Relaxed surfaces of N2Be10O7 (P3m1)

Miller indices refer to the conventional cell with roughly a = 2.7 Å, c = 20.2 Å. A slab's termination, or an adsorbate's site, needn't be the most stable one. Unless it was free, the lattice is the bulk crystal's, which may come from another functional.

A (1 0 -1 12) slab (80 Be, 16 N and 56 O atoms), relaxed in r2SCAN with the first 70 atoms held:
152
Lattice="2.7251 0 0 0 34.8379 0 0 0 23.6383" pbc="T T F"
Be 0 16.493 9.74
O 1.363 9.793 9.843
Be 0 12.673 9.81
O 1.363 13.62 9.782
O 1.363 33.006 9.825
Be 0 33.976 9.829
N 1.363 2.076 9.877
Be 0 4.997 9.902
O 1.363 5.965 9.903
Be 0 8.844 9.869
N 1.363 17.57 9.893
O 1.363 25.348 9.943
Be 0 26.306 9.929
O 1.363 29.177 9.884
Be 0 30.135 9.87
O 1.363 21.521 10.004
Be 0 22.477 9.987
Be 0 18.655 10.056
Be 1.363 0.826 10.833
Be 1.363 14.575 11.114
Be 1.363 6.925 11.243
O 0 7.875 11.217
Be 1.363 10.754 11.184
O 0 11.702 11.156
Be 1.363 28.216 11.244
O 0 31.087 11.199
Be 1.363 32.058 11.204
N 0 0.157 11.252
Be 1.363 3.078 11.276
O 0 4.047 11.277
N 0 15.652 11.267
O 0 23.43 11.317
Be 1.363 24.388 11.303
O 0 27.259 11.259
Be 1.363 16.737 11.43
O 0 19.603 11.379
Be 1.363 20.558 11.362
Be 0 33.745 12.208
O 1.363 9.783 12.531
Be 0 12.656 12.489
Be 0 5.007 12.618
O 1.363 5.956 12.592
Be 0 8.836 12.559
N 1.363 13.734 12.642
O 1.363 25.34 12.633
Be 0 26.298 12.619
O 1.363 29.169 12.574
Be 0 30.139 12.578
N 1.363 33.077 12.626
Be 0 1.16 12.651
O 1.363 2.128 12.652
Be 0 18.64 12.736
O 1.363 21.511 12.692
Be 0 22.469 12.678
Be 0 14.818 12.805
O 1.363 17.684 12.753
Be 1.363 31.827 13.582
Be 1.363 6.917 13.933
O 0 7.865 13.905
Be 1.363 10.738 13.863
O 0 27.25 13.948
O 0 0.21 14.026
Be 1.363 3.089 13.992
O 0 4.038 13.966
N 0 11.815 14.016
O 0 23.422 14.008
Be 1.363 24.379 13.993
Be 1.363 28.221 13.953
N 0 31.159 14.001
Be 1.363 34.079 14.025
Be 0 6.14 6.349
N 1.363 6.089 7.009
O 1.363 2.024 7.091
O 1.363 13.526 7.145
O 1.363 17.357 7.084
Be 0 20.468 7.118
O 1.363 9.733 7.202
N 1.363 21.437 7.158
O 1.363 29.195 7.236
O 1.363 33.028 7.178
Be 0 2.734 7.27
Be 0 12.827 7.327
Be 0 16.654 7.274
O 1.363 25.362 7.29
Be 0 33.721 7.341
Be 0 9.04 7.384
Be 0 22.414 7.416
Be 0 29.899 7.402
Be 0 26.088 7.454
Be 1.363 4.704 7.901
Be 1.363 18.387 8.307
O 0 0.079 8.418
Be 1.363 1.019 8.388
N 0 4.026 8.404
Be 1.363 10.753 8.449
Be 1.363 14.566 8.382
O 0 15.513 8.393
Be 1.363 6.986 8.457
O 0 7.912 8.543
O 0 11.693 8.465
N 0 19.491 8.472
O 0 27.245 8.541
Be 1.363 28.205 8.522
O 0 31.08 8.484
Be 1.363 32.019 8.455
O 0 23.424 8.597
Be 1.363 24.412 8.593
Be 1.363 20.55 8.737
Be 0 2.768 9.457
O 0 19.605 14.042
O 0 15.782 14.108
Be 1.363 16.748 14.096
Be 1.363 20.589 14.052
Be 1.363 12.924 14.162
Be 0 29.872 15.032
Be 0 8.844 15.2
Be 0 4.992 15.338
O 1.363 5.957 15.308
O 1.363 25.301 15.277
Be 0 1.182 15.407
O 1.363 2.144 15.358
N 1.363 9.898 15.438
O 1.363 17.72 15.437
O 1.363 21.54 15.388
Be 0 22.529 15.435
Be 0 26.276 15.4
O 1.363 33.147 15.426
O 1.363 13.898 15.5
Be 0 14.849 15.519
Be 0 18.682 15.463
N 1.363 29.189 15.474
Be 0 32.148 15.453
Be 0 11.007 15.616
Be 1.363 3.297 16.464
Be 1.363 7.001 16.49
Be 1.363 20.423 16.524
Be 1.363 24.283 16.5
Be 1.363 34.31 16.512
O 0 4.016 16.617
Be 1.363 12.76 16.628
Be 1.363 16.592 16.574
Be 1.363 27.846 16.594
Be 1.363 30.39 16.598
O 0 0.195 16.67
N 0 7.942 16.736
O 0 19.702 16.696
O 0 23.527 16.666
O 0 31.163 16.727
Be 1.363 8.953 16.85
O 0 12.061 16.811
O 0 15.884 16.75
N 0 27.16 16.759

A (11-20) slab (80 Be, 16 N and 56 O atoms), relaxed in r2SCAN:
152
Lattice="4.72 0 0 0 20.2898 0 0 0 22.9577" pbc="T T F"
N 1.558 11.302 6.504
O 3.094 8.916 6.724
Be 0.03 11.571 6.675
O 0.052 13.461 6.711
O 3.125 2.362 6.799
O 1.542 4.547 6.82
O 4.679 6.731 6.798
Be 1.745 9.659 6.777
Be 1.535 12.9 6.752
O 3.182 15.7 6.79
O 1.593 17.884 6.788
N 4.716 20.266 6.785
Be 3.383 0.836 6.863
Be 4.539 15.025 6.949
Be 1.339 19.431 6.868
Be 1.762 3.034 6.99
Be 0.178 5.222 6.994
Be 3.315 7.408 6.964
Be 2.963 17.238 6.971
Be 0.799 0.769 8.031
Be 0.816 7.331 8.03
O 0.802 8.993 7.988
Be 3.949 9.525 7.96
N 3.904 11.269 7.957
Be 2.321 11.362 7.975
O 2.36 13.493 8.019
Be 0.755 17.352 8.046
Be 3.916 19.507 8.04
N 2.355 20.266 8.029
O 0.801 2.397 8.111
Be 3.959 2.925 8.061
O 3.942 4.576 8.108
Be 2.386 5.124 8.072
O 2.368 6.773 8.09
Be 3.917 12.967 8.07
Be 2.333 15.166 8.052
O 0.768 15.656 8.071
O 3.913 17.848 8.104
Be 3.155 0.746 9.433
O 0.027 6.783 9.449
O 3.171 8.959 9.419
Be 1.595 9.502 9.403
N 1.556 11.256 9.376
Be 4.686 11.278 9.381
Be 1.545 12.958 9.437
O 4.693 13.514 9.431
Be 1.552 19.535 9.43
O 3.157 2.387 9.46
Be 1.589 2.926 9.481
O 1.592 4.584 9.471
Be 0.023 5.121 9.478
Be 3.175 7.309 9.466
Be 4.688 15.181 9.468
O 3.114 15.676 9.453
Be 3.117 17.362 9.473
O 1.548 17.862 9.451
N 4.712 20.27 9.467
Be 0.778 0.748 10.798
O 0.791 2.386 10.81
Be 3.942 2.922 10.797
O 3.951 4.58 10.806
Be 2.382 5.118 10.803
O 2.389 6.774 10.805
Be 0.815 7.305 10.792
O 0.813 8.954 10.78
Be 3.948 9.495 10.787
N 3.918 11.245 10.777
Be 2.331 11.29 10.782
Be 3.91 12.953 10.796
O 2.33 13.507 10.789
Be 2.328 15.174 10.799
O 0.756 15.687 10.802
Be 0.763 17.368 10.796
O 3.912 17.871 10.808
Be 3.926 19.535 10.801
N 2.352 20.271 10.784
O 3.151 2.386 12.147
O 1.552 17.871 12.149
Be 3.138 0.748 12.16
Be 1.582 2.922 12.161
O 1.591 4.58 12.152
Be 0.022 5.118 12.155
O 0.029 6.774 12.152
Be 3.175 7.305 12.166
O 3.173 8.954 12.177
Be 1.588 9.495 12.17
N 1.558 11.245 12.181
Be 4.691 11.29 12.176
Be 1.55 12.953 12.162
O 4.69 13.507 12.169
Be 4.688 15.174 12.159
O 3.116 15.687 12.156
Be 3.123 17.368 12.162
Be 1.566 19.535 12.157
N 4.712 20.271 12.174
Be 0.795 0.746 13.525
O 0.797 2.387 13.497
Be 3.949 2.926 13.477
O 3.952 4.584 13.486
Be 2.383 5.121 13.48
O 2.387 6.783 13.509
Be 0.815 7.309 13.492
O 0.811 8.959 13.538
Be 3.905 12.958 13.52
O 2.333 13.514 13.527
Be 2.328 15.181 13.49
O 0.754 15.676 13.505
Be 0.757 17.362 13.485
O 3.908 17.862 13.507
Be 3.912 19.535 13.528
N 2.352 20.27 13.491
Be 3.955 9.502 13.555
Be 2.326 11.278 13.576
N 3.916 11.256 13.582
O 3.161 2.397 14.847
O 1.582 4.576 14.85
Be 3.159 0.769 14.927
Be 1.599 2.925 14.897
Be 0.026 5.124 14.885
O 0.008 6.773 14.868
Be 3.176 7.331 14.928
Be 1.557 12.967 14.888
O 0 13.493 14.939
Be 4.693 15.166 14.905
O 3.128 15.656 14.887
Be 3.115 17.352 14.911
O 1.553 17.848 14.854
Be 1.556 19.507 14.918
N 4.715 20.266 14.929
O 3.162 8.993 14.97
Be 1.589 9.525 14.998
N 1.544 11.269 15
Be 4.681 11.362 14.982
Be 4.122 3.034 15.968
Be 2.538 5.222 15.963
Be 0.955 7.408 15.994
Be 2.179 15.025 16.008
Be 0.603 17.238 15.987
Be 1.023 0.836 16.095
O 3.902 4.547 16.137
Be 3.699 19.431 16.09
O 0.765 2.362 16.158
O 2.319 6.731 16.16
O 0.734 8.916 16.234
Be 4.105 9.659 16.181
Be 3.895 12.9 16.206
O 2.412 13.461 16.247
O 0.822 15.7 16.168
O 3.953 17.884 16.169
N 2.356 20.266 16.172
Be 2.39 11.571 16.283
N 3.918 11.302 16.454

A (11-21) slab (80 Be, 16 N and 56 O atoms), relaxed in r2SCAN with the first 57 atoms held:
152
Lattice="4.72 0 0 2.36 20.3355 0 0 0 24.1785" pbc="T T F"
Be 0.787 0.486 10.086
O 0.787 2.11 10.195
Be 3.933 2.651 10.231
O 3.933 4.284 10.341
Be 2.36 4.829 10.377
O 2.36 6.461 10.487
Be 5.507 7.006 10.523
O 5.507 8.638 10.633
Be 3.933 9.205 10.671
Be 2.36 11 10.792
N 3.933 10.951 10.788
Be 3.933 12.668 10.904
O 2.36 13.232 10.942
Be 2.36 14.877 11.052
O 5.507 15.408 11.088
Be 5.507 17.054 11.198
O 3.933 17.582 11.234
Be 3.933 19.218 11.344
Be 3.147 0.395 11.445
N 2.36 19.967 11.394
O 3.147 2.018 11.554
Be 1.573 2.56 11.591
O 1.573 4.192 11.7
Be 4.72 4.738 11.737
O 4.72 6.37 11.846
Be 3.147 6.914 11.883
O 3.147 8.546 11.993
Be 1.573 9.114 12.031
N 1.573 10.86 12.148
Be 4.72 10.909 12.151
Be 1.573 12.577 12.263
O 4.72 13.141 12.301
Be 4.72 14.786 12.412
O 3.147 15.316 12.447
Be 3.147 16.963 12.558
O 6.293 17.491 12.593
Be 6.293 19.126 12.703
Be 0.787 0.304 12.805
N 4.72 19.876 12.753
O 0.787 1.927 12.914
Be 3.933 2.468 12.95
O 3.933 4.101 13.06
Be 2.36 4.646 13.096
O 2.36 6.279 13.206
Be 5.507 6.823 13.242
O 5.507 8.455 13.352
Be 3.933 9.023 13.39
Be 2.36 10.817 13.511
N 3.933 10.768 13.507
Be 3.933 12.486 13.623
O 2.36 13.05 13.661
Be 2.36 14.695 13.771
O 5.507 15.225 13.807
Be 5.507 16.872 13.917
O 3.933 17.399 13.953
Be 3.933 19.035 14.062
N 2.36 19.785 14.113
N 1.643 11.504 6.386
Be 4.972 11.082 6.673
Be 6.13 12.965 6.838
O 4.736 13.647 6.891
O 3.159 15.764 7.118
Be 4.527 15.105 7.225
O 6.292 17.893 7.254
Be 2.946 17.25 7.388
Be 6.04 19.408 7.415
N 4.705 20.248 7.398
Be 1.006 0.743 7.521
O 0.749 2.271 7.54
O 3.888 4.435 7.699
Be 4.103 2.912 7.761
Be 2.311 11.1 7.752
Be 2.525 5.089 7.914
O 2.315 6.606 7.851
N 3.941 11.047 7.887
Be 3.868 12.853 7.931
O 5.444 8.764 7.987
Be 0.952 7.259 8.064
Be 4.085 9.441 8.194
O 2.364 13.448 8.174
Be 2.334 15.072 8.303
O 5.492 15.604 8.415
Be 5.473 17.255 8.476
O 3.911 17.768 8.565
Be 3.911 19.398 8.597
N 2.348 20.163 8.644
Be 3.148 0.599 8.692
Be 1.584 2.733 8.832
O 3.146 2.22 8.855
O 1.567 4.377 8.993
Be 4.731 4.915 8.984
O 4.713 6.548 9.143
Be 3.158 7.103 9.128
O 3.14 8.737 9.278
Be 1.575 9.346 9.256
N 1.603 11.043 9.33
Be 4.717 11.249 9.365
Be 1.619 12.752 9.454
O 4.721 13.232 9.574
Be 4.707 14.945 9.704
O 3.145 15.478 9.768
Be 3.133 17.145 9.872
O 6.286 17.672 9.912
Be 6.274 19.319 9.978
N 4.715 20.065 10.078
Be 3.162 0.192 14.155
O 3.154 1.842 14.261
Be 1.585 2.353 14.262
O 1.578 4.028 14.401
Be 4.724 4.524 14.398
O 4.713 6.202 14.542
Be 3.149 6.754 14.546
Be 1.595 8.967 14.718
O 3.14 8.406 14.759
Be 4.672 10.716 14.943
Be 1.545 12.411 14.917
N 1.552 10.681 14.953
O 4.745 12.943 15.051
Be 4.724 14.62 15.143
O 3.156 15.08 15.186
Be 3.145 16.79 15.31
O 6.3 17.268 15.312
Be 6.293 18.922 15.461
N 4.728 19.676 15.531
Be 0.803 0.113 15.564
O 0.803 1.755 15.607
Be 3.957 2.249 15.679
O 3.938 3.924 15.753
Be 2.38 4.432 15.808
O 2.357 6.119 15.912
Be 0.77 6.572 15.906
O 5.447 8.288 16.103
Be 2.423 11.06 16.216
Be 2.199 14.376 16.238
Be 3.919 8.99 16.288
Be 3.957 12.271 16.265
O 2.43 12.773 16.337
N 3.929 10.666 16.428
Be 5.35 16.587 16.394
O 5.565 15.027 16.466
O 3.978 17.214 16.617
Be 3.718 18.766 16.633
Be 3.391 0.103 16.745
Be 1.767 2.286 16.763
N 2.371 19.59 16.779
O 3.135 1.63 16.919
Be 4.907 4.447 16.898
O 1.554 3.799 17.041
Be 3.356 6.609 17.044
O 4.717 5.968 17.184
Be 1.714 8.328 17.185
O 3.108 8.106 17.47

A (11-22) slab (80 Be, 16 N and 56 O atoms), relaxed in r2SCAN with the first 57 atoms held:
152
Lattice="4.72 0 0 0 20.472 0 0 0 24.2379" pbc="T T F"
O 1.573 3.802 10.119
Be 0 4.343 10.192
Be 2.36 14.506 10.182
O 0.787 15.033 10.253
O 0 5.965 10.41
Be 3.147 6.506 10.482
Be 0.787 16.668 10.473
O 3.933 17.193 10.543
O 3.147 8.127 10.7
Be 1.573 8.69 10.776
Be 3.933 18.817 10.761
N 2.36 19.562 10.861
N 1.573 10.425 11.009
Be 0 10.473 11.015
Be 0.787 20.32 10.963
O 0.787 1.461 11.18
Be 1.573 12.131 11.238
Be 3.933 1.999 11.252
O 0 12.69 11.313
O 3.933 3.62 11.47
Be 2.36 4.162 11.542
Be 0 14.325 11.533
O 3.147 14.851 11.603
O 2.36 5.783 11.76
Be 0.787 6.324 11.833
Be 3.147 16.487 11.823
O 1.573 17.011 11.893
O 0.787 7.945 12.051
Be 3.933 8.509 12.126
Be 1.573 18.636 12.112
N 0 19.381 12.212
Be 3.147 20.139 12.313
N 3.933 10.243 12.359
Be 2.36 10.292 12.366
O 3.147 1.279 12.53
Be 1.573 1.817 12.602
Be 3.933 11.949 12.588
O 2.36 12.509 12.664
O 1.573 3.439 12.82
Be 0 3.981 12.893
Be 2.36 14.143 12.883
O 0.787 14.67 12.954
O 0 5.602 13.111
Be 3.147 6.143 13.183
Be 0.787 16.306 13.173
O 3.933 16.83 13.244
O 3.147 7.764 13.401
Be 1.573 8.328 13.477
Be 3.933 18.455 13.462
N 2.36 19.2 13.562
Be 0 10.111 13.716
N 1.573 10.062 13.71
Be 0.787 19.957 13.664
O 0.787 1.098 13.88
Be 1.573 11.768 13.939
Be 3.933 1.636 13.953
O 0 12.328 14.014
N 4.01 11.255 6.648
Be 1.38 19.654 6.846
Be 2.618 10.824 6.919
N 4.702 20.147 6.853
Be 3.377 0.501 7.077
O 3.106 1.992 7.207
Be 3.784 12.68 7.202
O 2.389 13.358 7.294
Be 1.736 2.622 7.481
O 1.519 4.128 7.496
O 0.813 15.445 7.641
Be 2.182 14.781 7.722
Be 0.16 4.779 7.756
O 4.67 6.286 7.787
O 3.946 17.554 7.921
Be 3.308 6.929 8.048
Be 4.676 10.771 7.992
Be 0.58 16.876 8.036
Be 3.925 19.1 7.963
O 3.081 8.429 8.066
N 1.586 10.712 8.124
N 2.354 19.923 8.054
Be 0.726 0.259 8.323
Be 1.723 9.092 8.323
Be 1.529 12.507 8.314
O 0.78 1.84 8.515
Be 3.937 2.381 8.54
O 0.011 13.083 8.563
O 3.921 3.984 8.78
Be 2.364 4.536 8.818
Be 4.701 14.68 8.797
O 3.141 15.234 8.93
O 2.349 6.139 9.069
Be 0.793 6.703 9.104
Be 3.132 16.869 9.108
O 1.563 17.406 9.196
O 0.776 8.313 9.349
Be 3.931 8.926 9.382
Be 1.539 18.997 9.424
N 4.718 19.77 9.526
Be 3.172 0.023 9.646
N 3.964 10.613 9.555
Be 2.359 10.803 9.617
O 3.143 1.637 9.843
Be 3.98 12.307 9.808
Be 1.577 2.181 9.946
O 2.36 12.794 9.932
O 3.935 3.285 14.151
Be 2.36 3.784 14.199
Be 0 14.002 14.208
O 3.144 14.474 14.28
O 2.353 5.439 14.437
Be 0.787 5.997 14.49
Be 3.117 16.128 14.525
O 1.556 16.624 14.576
O 0.78 7.617 14.79
Be 3.959 8.195 14.804
Be 1.563 18.23 14.87
N 4.717 19 14.963
Be 3.154 19.782 15.049
Be 2.324 9.948 15.144
N 3.924 9.871 15.144
O 3.154 0.952 15.211
Be 3.921 11.627 15.234
Be 1.587 1.425 15.331
O 2.389 12.097 15.376
O 1.57 3.092 15.497
Be 0.015 3.604 15.599
Be 2.357 13.808 15.601
O 0.786 14.215 15.603
O 4.713 5.269 15.8
Be 3.127 5.735 15.838
Be 0.769 15.982 16.014
O 3.887 16.469 15.974
Be 3.683 18.054 16.033
O 3.09 7.415 16.136
N 2.37 18.894 16.194
Be 1.018 19.69 16.238
Be 4.111 1.394 16.418
Be 1.571 8.121 16.374
Be 0.081 10.193 16.427
O 0.757 0.734 16.513
N 1.585 9.764 16.621
Be 1.615 11.387 16.574
Be 2.535 3.545 16.683
O 0.087 11.857 16.662
Be 4.6 13.501 16.664
O 3.902 2.888 16.776
O 3.23 14.063 16.912
Be 0.984 5.696 16.97
Be 2.912 15.628 17.033
O 2.342 5.038 17.059
Be 4.079 7.451 17.219
O 1.541 16.056 17.284
O 0.745 7.159 17.483
